Relaxed structures: Pnma Cr3C(010) on Fd-3m Ge(111)

4 cells of Cr3C(010) on 7 of Ge(111), with [100] along [2-31]; the film is strained by +2.5% and +2.0% in the plane and −2.0% along its normal. The learned potential PET-MAD placed the film on the substrate, for up to three pairs of terminations. DFT then relaxed up to 6 Å on each side of the interface, with the rest of the substrate held and the rest of the film rigid, and the same atoms of each slab alone.

The interface (32 C, 96 Cr, 98 Ge and 7 H atoms), relaxed in r2SCAN+rVV10:
233
Lattice="-2.0004 10.3944 0 -8.0016 -6.9296 0 0 0 48" pbc="T T F"
H -7.991 -2.309 6.64
H -3.99 -2.309 6.64
H -5.991 1.156 6.64
H -1.99 1.156 6.64
H -7.991 4.621 6.64
H -3.99 4.621 6.64
H -1.99 8.085 6.64
Ge -7.993 -2.308 8.182
Ge -3.992 -2.308 8.182
Ge -5.992 1.157 8.182
Ge -1.992 1.157 8.182
Ge -7.993 4.622 8.182
Ge -3.992 4.622 8.182
Ge -1.992 8.086 8.182
Ge -7.994 -4.618 8.961
Ge -5.993 -1.153 8.961
Ge -1.992 -1.153 8.961
Ge -7.994 2.312 8.961
Ge -3.993 2.312 8.961
Ge -5.993 5.776 8.961
Ge -1.992 5.776 8.961
Ge -7.994 -4.619 11.406
Ge -5.994 -1.154 11.406
Ge -1.993 -1.154 11.406
Ge -7.994 2.31 11.406
Ge -3.993 2.31 11.406
Ge -5.994 5.775 11.406
Ge -1.993 5.775 11.406
Ge -5.994 -3.464 12.228
Ge -7.995 0 12.228
Ge -3.994 0 12.228
Ge -9.995 3.465 12.228
Ge -5.994 3.465 12.228
Ge -1.994 3.465 12.228
Ge -3.994 6.93 12.228
Ge -6.001 -3.465 14.677
Ge -8.002 0 14.677
Ge -4.001 0 14.677
Ge 0 0 14.677
Ge -6.001 3.465 14.677
Ge -2 3.465 14.677
Ge -4.001 6.93 14.677
Ge -8.002 -2.31 15.494
Ge -4.001 -2.31 15.494
Ge -6.001 1.155 15.494
Ge -2 1.155 15.494
Ge -8.002 4.62 15.494
Ge -4.001 4.62 15.494
Ge -2 8.084 15.494
Ge -8.002 -2.31 17.944
Ge -4.001 -2.31 17.944
Ge -6.001 1.155 17.944
Ge -2 1.155 17.944
Ge -8.002 4.62 17.944
Ge -4.001 4.62 17.944
Ge -2 8.084 17.944
Ge -8.002 -4.62 18.76
Ge -6.001 -1.155 18.76
Ge -2 -1.155 18.76
Ge -8.002 2.31 18.76
Ge -4.001 2.31 18.76
Ge -6.001 5.775 18.76
Ge -2 5.775 18.76
Ge -8.002 -4.62 21.21
Ge -6.001 -1.155 21.21
Ge -2 -1.155 21.21
Ge -8.002 2.31 21.21
Ge -4.001 2.31 21.21
Ge -6.001 5.775 21.21
Ge -2 5.775 21.21
Ge -6.001 -3.465 22.027
Ge -8.002 0 22.027
Ge -4.001 0 22.027
Ge 0 0 22.027
Ge -6.001 3.465 22.027
Ge -2 3.465 22.027
Ge -4.001 6.93 22.027
Ge -4.106 7.001 24.44
Ge -5.885 -3.446 24.47
Ge -3.989 -0.136 24.474
Ge -8.06 0.024 24.465
Ge -0.006 0.016 24.491
Ge -1.985 3.448 24.524
Ge -5.953 3.502 24.519
Ge -5.979 1.126 25.139
Ge -7.926 -2.319 25.155
Ge -2.045 1.11 25.309
Ge -7.987 4.637 25.293
Ge -3.929 4.721 25.281
Ge -2.095 8.096 25.254
Ge -3.999 -2.364 25.663
Ge -7.475 -1.929 27.483
Ge -5.748 1.018 27.534
Ge -2.393 0.587 27.694
Ge -3.84 5.255 27.696
Ge -2.443 8.102 27.68
Ge -8.079 4.788 27.764
Ge -5.568 7.143 28.433
Ge -8.013 -6.789 28.795
Ge -7.787 -3.984 28.808
Ge -4.636 -0.782 28.756
Ge -8.326 1.257 28.883
Ge -4.002 2.174 28.876
Ge -5.823 4.353 28.87
Ge -1.436 5.353 28.88
Cr -2.043 -1.087 29.451
Cr -3.324 6.931 29.651
Cr -5.438 -4.285 29.906
Cr -1.802 1.732 29.915
Cr -6.853 -1.833 29.95
Cr -6.202 0.965 29.951
Cr -7.77 3.417 30.008
Cr -3.38 4.244 29.959
Cr -4.263 -2.213 30.667
Cr -8.589 -0.284 30.798
Cr -3.947 0.494 30.808
Cr -5.381 2.961 30.834
Cr -0.886 3.886 30.827
Cr -5.033 5.769 30.773
Cr -1.892 9.013 30.78
Cr -7.518 -5.458 30.855
Cr -6.443 -3.354 31.825
Cr -6.13 -0.658 31.84
Cr -1.697 0.167 31.809
C -4.508 -3.862 31.931
Cr -7.46 1.776 31.888
Cr -2.968 2.665 31.873
Cr -7.166 4.581 31.921
Cr -2.656 5.456 31.904
Cr -3.95 7.906 31.851
C -7.79 -1.795 31.971
C -3.329 -0.988 32.023
C -5.487 1.284 31.984
C -1.068 2.134 31.969
C -8.786 3.356 31.951
C -4.282 4.248 31.959
C -2.002 7.389 31.993
Cr -7.559 -5.532 33.165
Cr -4.366 -2.248 33.176
Cr -8.52 -0.313 33.199
Cr -4.036 0.54 33.204
Cr -5.375 2.999 33.19
Cr -0.877 3.851 33.172
Cr -5.026 5.774 33.157
Cr -1.874 9.069 33.192
Cr -5.467 -4.295 33.918
Cr -6.757 -1.86 33.912
Cr -2.258 -1 33.916
Cr -6.457 0.911 33.918
Cr -1.958 1.769 33.914
Cr -7.763 3.35 33.923
Cr -3.26 4.23 33.912
Cr -2.954 6.977 33.907
C -6.485 -5.551 35.164
Cr -7.851 -3.968 35.163
C -5.324 -2.64 35.162
Cr -4.675 -0.656 35.163
C -7.485 -0.354 35.164
Cr -0.174 0.21 35.163
C -2.984 0.512 35.164
Cr -8.851 1.229 35.163
Cr -4.35 2.095 35.163
C -6.324 2.558 35.162
C -1.823 3.424 35.162
Cr -5.676 4.541 35.163
Cr -1.175 5.408 35.163
C -3.985 5.709 35.164
Cr -5.35 7.292 35.163
C -2.824 8.621 35.162
Cr -5.438 -4.305 36.416
Cr -6.763 -1.846 36.41
Cr -2.261 -0.979 36.41
Cr -6.438 0.892 36.416
Cr -1.937 1.758 36.416
Cr -7.763 3.352 36.41
Cr -3.262 4.218 36.41
Cr -2.938 6.956 36.416
Cr -7.522 -5.513 37.131
Cr -4.348 -2.19 37.123
Cr -8.522 -0.315 37.131
Cr -4.021 0.551 37.131
Cr -5.348 3.007 37.123
Cr -0.847 3.874 37.123
Cr -5.022 5.748 37.131
Cr -1.847 9.071 37.123
C -4.496 -3.876 38.359
Cr -6.442 -3.377 38.422
C -7.763 -1.815 38.37
C -3.262 -0.949 38.37
Cr -6.145 -0.624 38.422
Cr -1.644 0.242 38.422
C -5.496 1.321 38.359
Cr -7.442 1.82 38.422
C -0.995 2.187 38.359
Cr -2.941 2.686 38.422
C -8.764 3.382 38.37
C -4.263 4.248 38.37
Cr -7.145 4.573 38.422
Cr -2.644 5.44 38.422
C -1.995 7.384 38.359
Cr -3.941 7.884 38.422
Cr -7.544 -5.506 39.563
Cr -4.335 -2.201 39.568
Cr -8.544 -0.309 39.563
Cr -4.043 0.557 39.563
Cr -5.335 2.997 39.568
Cr -0.834 3.863 39.568
Cr -5.043 5.754 39.563
Cr -1.834 9.06 39.568
Cr -5.413 -4.313 40.463
Cr -6.768 -1.877 40.462
Cr -2.267 -1.011 40.462
Cr -6.413 0.884 40.463
Cr -1.912 1.75 40.463
Cr -7.768 3.32 40.462
Cr -3.267 4.186 40.462
Cr -2.912 6.947 40.463
C -6.604 -5.536 41.409
Cr -7.804 -3.914 41.407
C -5.209 -2.572 41.408
Cr -4.697 -0.621 41.402
C -7.605 -0.338 41.409
Cr -0.196 0.245 41.402
C -3.104 0.528 41.409
Cr -8.804 1.283 41.407
Cr -4.303 2.149 41.407
C -6.209 2.625 41.408
C -1.708 3.492 41.408
Cr -5.697 4.576 41.402
Cr -1.196 5.442 41.402
C -4.104 5.725 41.409
Cr -5.303 7.347 41.407
C -2.708 8.689 41.408

The strained slab of Pnma Cr3C(010) alone (32 C and 96 Cr atoms), relaxed in r2SCAN+rVV10:
128
Lattice="-2.0004 10.3944 0 -8.0016 -6.9296 0 0 0 25.6" pbc="T T F"
Cr -5.584 -4.41 7.119
Cr -6.563 -1.898 7.117
Cr -2.061 -1.031 7.117
Cr -6.586 0.787 7.119
Cr -2.082 1.653 7.119
Cr -7.562 3.3 7.117
Cr -3.061 4.167 7.117
Cr -3.083 6.851 7.119
Cr -7.529 -5.659 7.716
Cr -4.312 -2.336 7.716
Cr -8.53 -0.461 7.716
Cr -4.028 0.405 7.716
Cr -5.313 2.862 7.716
Cr -0.811 3.727 7.716
Cr -5.029 5.601 7.716
Cr -1.812 8.924 7.716
Cr -6.42 -3.502 8.857
Cr -6.137 -0.752 8.864
Cr -1.636 0.114 8.864
Cr -7.421 1.695 8.858
Cr -2.92 2.561 8.857
Cr -7.138 4.446 8.865
Cr -2.636 5.311 8.864
Cr -3.921 7.758 8.857
C -7.801 -1.935 8.96
C -3.301 -1.069 8.959
C -5.43 1.217 8.956
C -0.93 2.083 8.956
C -8.801 3.262 8.959
C -4.3 4.128 8.96
C -6.43 6.414 8.956
C -1.931 7.28 8.957
Cr -7.504 -5.63 10.171
Cr -4.35 -2.32 10.165
Cr -8.504 -0.432 10.171
Cr -4.003 0.434 10.171
Cr -5.35 2.877 10.164
Cr -0.849 3.743 10.165
Cr -5.003 5.631 10.171
Cr -1.85 8.941 10.164
Cr -5.405 -4.411 10.929
Cr -6.739 -1.977 10.929
Cr -2.238 -1.111 10.929
Cr -6.405 0.786 10.929
Cr -1.905 1.652 10.929
Cr -7.739 3.22 10.929
Cr -3.239 4.086 10.929
Cr -2.905 6.849 10.929
Cr -7.816 -4.084 12.159
C -5.29 -2.755 12.158
Cr -4.641 -0.771 12.158
C -7.451 -0.47 12.16
Cr -0.14 0.095 12.158
C -2.95 0.396 12.16
Cr -8.817 1.113 12.159
Cr -4.316 1.979 12.159
C -6.29 2.442 12.158
C -1.789 3.308 12.158
Cr -5.641 4.426 12.158
C -8.451 4.727 12.16
Cr -1.141 5.292 12.158
C -3.95 5.594 12.16
Cr -5.316 7.177 12.159
C -2.789 8.505 12.158
Cr -5.404 -4.42 13.411
Cr -6.728 -1.961 13.405
Cr -2.227 -1.095 13.405
Cr -6.404 0.777 13.411
Cr -1.903 1.643 13.411
Cr -7.729 3.236 13.405
Cr -3.228 4.102 13.405
Cr -2.903 6.84 13.411
Cr -7.488 -5.628 14.127
Cr -4.313 -2.305 14.119
Cr -8.488 -0.431 14.127
Cr -3.987 0.435 14.127
Cr -5.314 2.892 14.119
Cr -0.813 3.758 14.119
Cr -4.987 5.633 14.127
Cr -1.813 8.955 14.119
Cr -6.408 -3.492 15.417
C -7.729 -1.931 15.366
C -3.228 -1.065 15.366
Cr -6.11 -0.739 15.418
Cr -1.61 0.127 15.418
C -5.462 1.205 15.354
Cr -7.408 1.705 15.417
C -0.961 2.071 15.354
Cr -2.907 2.571 15.417
C -8.729 3.266 15.366
C -4.228 4.133 15.366
Cr -7.111 4.458 15.418
Cr -2.61 5.324 15.418
C -6.462 6.402 15.354
C -1.961 7.269 15.354
Cr -3.907 7.768 15.417
Cr -7.509 -5.622 16.558
Cr -4.301 -2.316 16.563
Cr -8.51 -0.425 16.558
Cr -4.009 0.442 16.558
Cr -5.301 2.881 16.563
Cr -0.8 3.747 16.563
Cr -5.009 5.639 16.558
Cr -1.8 8.944 16.563
Cr -5.379 -4.429 17.459
Cr -6.734 -1.993 17.457
Cr -2.233 -1.127 17.457
Cr -6.379 0.768 17.459
Cr -1.878 1.635 17.459
Cr -7.734 3.204 17.457
Cr -3.233 4.071 17.457
Cr -2.878 6.832 17.459
C -6.57 -5.651 18.405
Cr -7.769 -4.03 18.402
C -5.174 -2.687 18.403
Cr -4.663 -0.736 18.397
C -7.57 -0.454 18.405
Cr -0.162 0.13 18.397
C -3.07 0.412 18.405
Cr -8.77 1.168 18.402
Cr -4.269 2.034 18.402
C -6.175 2.51 18.403
C -1.674 3.376 18.403
Cr -5.663 4.461 18.397
Cr -1.162 5.327 18.397
C -4.07 5.61 18.405
Cr -5.269 7.231 18.402
C -2.674 8.573 18.403

The interface (32 C, 96 Cr, 98 Ge and 7 H atoms), relaxed in r2SCAN+rVV10:
233
Lattice="-2.0004 10.3944 0 -8.0016 -6.9296 0 0 0 48" pbc="T T F"
H -7.991 -2.309 6.566
H -3.99 -2.309 6.566
H -5.991 1.156 6.566
H -1.99 1.156 6.566
H -7.991 4.621 6.566
H -3.99 4.621 6.566
H -1.99 8.085 6.566
Ge -7.993 -2.308 8.108
Ge -3.992 -2.308 8.108
Ge -5.992 1.157 8.108
Ge -1.992 1.157 8.108
Ge -7.993 4.622 8.108
Ge -3.992 4.622 8.108
Ge -1.992 8.086 8.108
Ge -7.994 -4.618 8.887
Ge -5.993 -1.153 8.887
Ge -1.992 -1.153 8.887
Ge -7.994 2.312 8.887
Ge -3.993 2.312 8.887
Ge -5.993 5.776 8.887
Ge -1.992 5.776 8.887
Ge -7.994 -4.619 11.332
Ge -5.994 -1.154 11.332
Ge -1.993 -1.154 11.332
Ge -7.994 2.31 11.332
Ge -3.993 2.31 11.332
Ge -5.994 5.775 11.332
Ge -1.993 5.775 11.332
Ge -5.994 -3.464 12.154
Ge -7.995 0 12.154
Ge -3.994 0 12.154
Ge -9.995 3.465 12.154
Ge -5.994 3.465 12.154
Ge -1.994 3.465 12.154
Ge -3.994 6.93 12.154
Ge -6.001 -3.465 14.604
Ge -8.002 0 14.604
Ge -4.001 0 14.604
Ge 0 0 14.604
Ge -6.001 3.465 14.604
Ge -2 3.465 14.604
Ge -4.001 6.93 14.604
Ge -8.002 -2.31 15.42
Ge -4.001 -2.31 15.42
Ge -6.001 1.155 15.42
Ge -2 1.155 15.42
Ge -8.002 4.62 15.42
Ge -4.001 4.62 15.42
Ge -2 8.084 15.42
Ge -8.002 -2.31 17.87
Ge -4.001 -2.31 17.87
Ge -6.001 1.155 17.87
Ge -2 1.155 17.87
Ge -8.002 4.62 17.87
Ge -4.001 4.62 17.87
Ge -2 8.084 17.87
Ge -8.002 -4.62 18.687
Ge -6.001 -1.155 18.687
Ge -2 -1.155 18.687
Ge -8.002 2.31 18.687
Ge -4.001 2.31 18.687
Ge -6.001 5.775 18.687
Ge -2 5.775 18.687
Ge -8.002 -4.62 21.137
Ge -6.001 -1.155 21.137
Ge -2 -1.155 21.137
Ge -8.002 2.31 21.137
Ge -4.001 2.31 21.137
Ge -6.001 5.775 21.137
Ge -2 5.775 21.137
Ge -6.001 -3.465 21.953
Ge -8.002 0 21.953
Ge -4.001 0 21.953
Ge 0 0 21.953
Ge -6.001 3.465 21.953
Ge -2 3.465 21.953
Ge -4.001 6.93 21.953
Ge -6.011 -3.556 24.37
Ge -4.026 0.105 24.447
Ge -9.971 3.404 24.43
Ge -5.954 3.386 24.357
Ge -2.024 3.466 24.412
Ge -4.108 6.981 24.369
Ge -7.932 0.044 24.491
Ge -7.985 -2.343 25.087
Ge -4.04 4.678 25.127
Ge -4.154 -2.219 25.179
Ge -7.897 4.509 25.203
Ge -2.079 7.985 25.223
Ge -1.92 1.158 25.258
Ge -5.947 1.24 25.539
Ge -7.793 -2.387 27.483
Ge -4.936 -1.837 27.492
Ge -4.125 5.023 27.53
Ge -1.288 1.15 27.647
Ge -7.316 4.262 27.594
Ge -2.833 7.823 27.567
Ge -5.491 1.654 28.165
Ge -7.05 -4.651 28.421
Ge -2.731 -1.189 28.447
Ge -9.661 2.873 28.402
Ge -3.293 2.859 28.442
Ge -1.843 5.421 28.525
Ge -6.188 6.455 28.485
Ge -7.261 -0.174 28.564
Cr -5.429 4.075 29.516
Cr -6.429 -2.584 29.611
Cr -1.048 3.13 29.622
Cr -3.921 6.532 29.585
Cr -4.946 -0.362 29.652
Cr -9.374 0.704 29.679
Cr -7.718 2.969 29.737
Cr -2.478 0.829 29.751
Cr -6.915 -5.132 30.829
Cr -2.882 -1.655 30.849
Cr -5.889 1.754 30.82
C -3.999 4.904 30.828
Cr -2.391 9.867 30.824
C -8.06 -2.496 30.872
C -4.901 -2.056 30.875
Cr -7.376 -0.565 30.93
C -4.058 0.984 30.924
C -7.904 1.385 30.942
C -0.928 1.421 30.895
Cr -3.425 2.948 30.867
C -7.067 4.48 30.884
Cr -1.937 5.263 30.895
Cr -6.348 6.387 30.86
C -3.043 7.889 30.871
Cr -6.431 -2.814 32.046
Cr -5.458 4.163 32.048
Cr -4.967 -0.447 32.091
Cr -9.448 0.694 32.085
Cr -2.448 0.686 32.115
Cr -8.009 3.064 32.086
Cr -0.984 3.063 32.07
Cr -3.997 6.517 32.077
Cr -8.092 -6.131 32.792
Cr -4.086 -2.663 32.811
Cr -8.544 -1.57 32.823
Cr -7.078 0.827 32.831
Cr -4.572 1.892 32.811
Cr -3.101 4.275 32.803
Cr -7.554 5.366 32.804
Cr -3.531 8.827 32.801
Cr -7.637 -3.825 34.071
C -5.594 -3.393 34.052
Cr -6.205 -1.449 34.054
Cr -3.63 -0.36 34.084
C -8.602 0.077 34.065
C -1.582 0.065 34.062
C -5.474 0.508 34.074
Cr -9.2 2.028 34.085
Cr -2.192 2.021 34.078
Cr -6.642 3.121 34.067
C -4.601 3.534 34.051
C -8.487 3.995 34.063
C -1.483 3.979 34.068
Cr -5.204 5.483 34.057
Cr -2.643 6.576 34.075
C -4.482 7.451 34.063
Cr -8.102 -6.135 35.312
Cr -4.101 -2.67 35.312
Cr -8.541 -1.556 35.318
Cr -7.102 0.795 35.312
Cr -4.54 1.908 35.318
Cr -3.101 4.26 35.312
Cr -7.541 5.373 35.318
Cr -3.54 8.838 35.318
Cr -6.431 -2.783 36.033
Cr -4.992 -0.428 36.026
Cr -9.431 0.681 36.033
Cr -2.43 0.681 36.033
Cr -7.992 3.037 36.026
Cr -0.991 3.037 36.026
Cr -5.431 4.146 36.033
Cr -3.992 6.501 36.026
Cr -6.918 -5.122 37.255
C -8.055 -2.515 37.288
C -4.944 -2.061 37.296
Cr -2.917 -1.657 37.255
Cr -7.364 -0.564 37.253
C -4.054 0.95 37.288
C -7.944 1.404 37.296
C -0.943 1.404 37.296
Cr -5.918 1.808 37.255
Cr -3.363 2.901 37.253
C -7.055 4.414 37.288
C -3.944 4.869 37.296
Cr -1.917 5.273 37.255
Cr -6.364 6.366 37.253
C -3.054 7.879 37.288
Cr -2.363 9.83 37.253
Cr -6.429 -2.805 38.523
Cr -5.001 -0.406 38.523
Cr -9.429 0.66 38.523
Cr -2.428 0.66 38.523
Cr -8.002 3.059 38.523
Cr -1 3.059 38.523
Cr -5.428 4.125 38.523
Cr -4.001 6.523 38.523
Cr -8.063 -6.1 39.28
Cr -4.063 -2.636 39.28
Cr -8.5 -1.554 39.278
Cr -7.063 0.829 39.28
Cr -4.499 1.91 39.278
Cr -3.062 4.294 39.28
Cr -7.499 5.375 39.278
Cr -3.499 8.84 39.278
Cr -7.612 -3.802 40.548
C -5.654 -3.334 40.484
Cr -6.163 -1.436 40.548
Cr -3.611 -0.338 40.548
C -8.655 0.131 40.484
C -1.654 0.131 40.484
C -5.415 0.435 40.486
Cr -9.164 2.029 40.548
Cr -2.163 2.029 40.548
Cr -6.612 3.127 40.548
C -4.654 3.595 40.484
C -8.416 3.9 40.486
C -1.415 3.9 40.486
Cr -5.163 5.494 40.548
Cr -2.611 6.592 40.548
C -4.415 7.364 40.486
Cr -8.04 -6.009 41.416
Cr -4.04 -2.544 41.416
Cr -8.401 -1.545 41.416
Cr -7.04 0.921 41.416
Cr -4.4 1.92 41.416
Cr -3.039 4.386 41.416
Cr -7.401 5.384 41.416
Cr -3.4 8.849 41.416

The strained slab of Pnma Cr3C(010) alone (32 C and 96 Cr atoms), relaxed in r2SCAN+rVV10:
128
Lattice="-2.0004 10.3944 0 -8.0016 -6.9296 0 0 0 25.6" pbc="T T F"
Cr -6.372 -2.693 6.992
Cr -4.843 -0.42 6.99
Cr -9.373 0.772 6.992
Cr -2.371 0.772 6.992
Cr -7.844 3.044 6.99
Cr -0.843 3.044 6.99
Cr -5.372 4.236 6.992
Cr -3.843 6.509 6.99
Cr -6.805 -5.08 7.903
Cr -2.804 -1.615 7.903
Cr -7.265 -0.508 7.907
Cr -5.805 1.85 7.903
Cr -3.264 2.957 7.907
Cr -1.804 5.315 7.903
Cr -6.264 6.422 7.907
Cr -2.263 9.886 7.907
C -8.002 -2.362 7.989
C -4.743 -2.079 7.99
C -4.002 1.103 7.989
C -7.743 1.386 7.99
C -0.742 1.386 7.99
C -7.002 4.567 7.989
C -3.742 4.85 7.99
C -3.001 8.032 7.989
Cr -6.35 -2.756 9.194
Cr -4.9 -0.388 9.197
Cr -9.35 0.708 9.194
Cr -2.349 0.708 9.194
Cr -7.901 3.077 9.197
Cr -0.899 3.077 9.197
Cr -5.35 4.173 9.194
Cr -3.9 6.542 9.197
Cr -7.995 -6.092 9.933
Cr -3.994 -2.627 9.933
Cr -8.435 -1.543 9.936
Cr -6.995 0.837 9.933
Cr -4.435 1.922 9.936
Cr -2.994 4.302 9.933
Cr -7.435 5.387 9.936
Cr -3.434 8.852 9.936
Cr -7.519 -3.779 11.209
C -5.477 -3.361 11.181
Cr -6.085 -1.398 11.205
Cr -3.518 -0.314 11.209
C -8.478 0.104 11.181
C -1.476 0.104 11.181
C -5.375 0.565 11.188
Cr -9.086 2.067 11.205
Cr -2.084 2.067 11.205
Cr -6.519 3.151 11.209
C -4.477 3.569 11.181
C -8.376 4.03 11.188
C -1.374 4.03 11.188
Cr -5.085 5.532 11.205
Cr -2.518 6.616 11.209
C -4.375 7.495 11.188
Cr -7.994 -6.099 12.441
Cr -3.993 -2.635 12.441
Cr -8.432 -1.521 12.447
Cr -6.994 0.83 12.441
Cr -4.432 1.943 12.447
Cr -2.993 4.295 12.441
Cr -7.432 5.408 12.447
Cr -3.432 8.873 12.447
Cr -6.322 -2.748 13.163
Cr -4.883 -0.393 13.155
Cr -9.323 0.717 13.163
Cr -2.322 0.717 13.163
Cr -7.884 3.072 13.155
Cr -0.883 3.072 13.155
Cr -5.322 4.181 13.163
Cr -3.883 6.537 13.155
Cr -6.81 -5.087 14.385
C -7.947 -2.48 14.418
C -4.836 -2.026 14.425
Cr -2.809 -1.622 14.385
Cr -7.256 -0.529 14.382
C -3.946 0.985 14.418
C -7.836 1.439 14.425
C -0.835 1.439 14.425
Cr -5.81 1.843 14.385
Cr -3.255 2.936 14.382
C -6.947 4.45 14.418
C -3.835 4.904 14.425
Cr -1.809 5.308 14.385
Cr -6.255 6.401 14.382
C -2.946 7.914 14.418
Cr -2.255 9.866 14.382
Cr -6.32 -2.77 15.652
Cr -4.893 -0.371 15.652
Cr -9.321 0.695 15.652
Cr -2.32 0.695 15.652
Cr -7.893 3.094 15.652
Cr -0.892 3.094 15.652
Cr -5.32 4.16 15.652
Cr -3.893 6.558 15.652
Cr -7.955 -6.065 16.41
Cr -3.954 -2.6 16.41
Cr -8.391 -1.519 16.408
Cr -6.955 0.864 16.41
Cr -4.39 1.945 16.408
Cr -2.954 4.329 16.41
Cr -7.391 5.41 16.408
Cr -3.39 8.875 16.408
C -5.546 -3.299 17.614
C -8.547 0.166 17.614
C -1.545 0.166 17.614
C -5.307 0.47 17.615
C -4.546 3.631 17.614
C -8.308 3.935 17.615
C -1.306 3.935 17.615
C -4.307 7.399 17.615
Cr -7.504 -3.767 17.677
Cr -6.055 -1.401 17.677
Cr -3.503 -0.302 17.677
Cr -9.056 2.064 17.677
Cr -2.054 2.064 17.677
Cr -6.504 3.162 17.677
Cr -5.055 5.529 17.677
Cr -2.503 6.627 17.677
Cr -7.932 -5.973 18.545
Cr -3.931 -2.509 18.545
Cr -8.292 -1.51 18.546
Cr -6.932 0.956 18.545
Cr -4.292 1.955 18.546
Cr -2.931 4.421 18.545
Cr -7.292 5.419 18.546
Cr -3.291 8.884 18.546
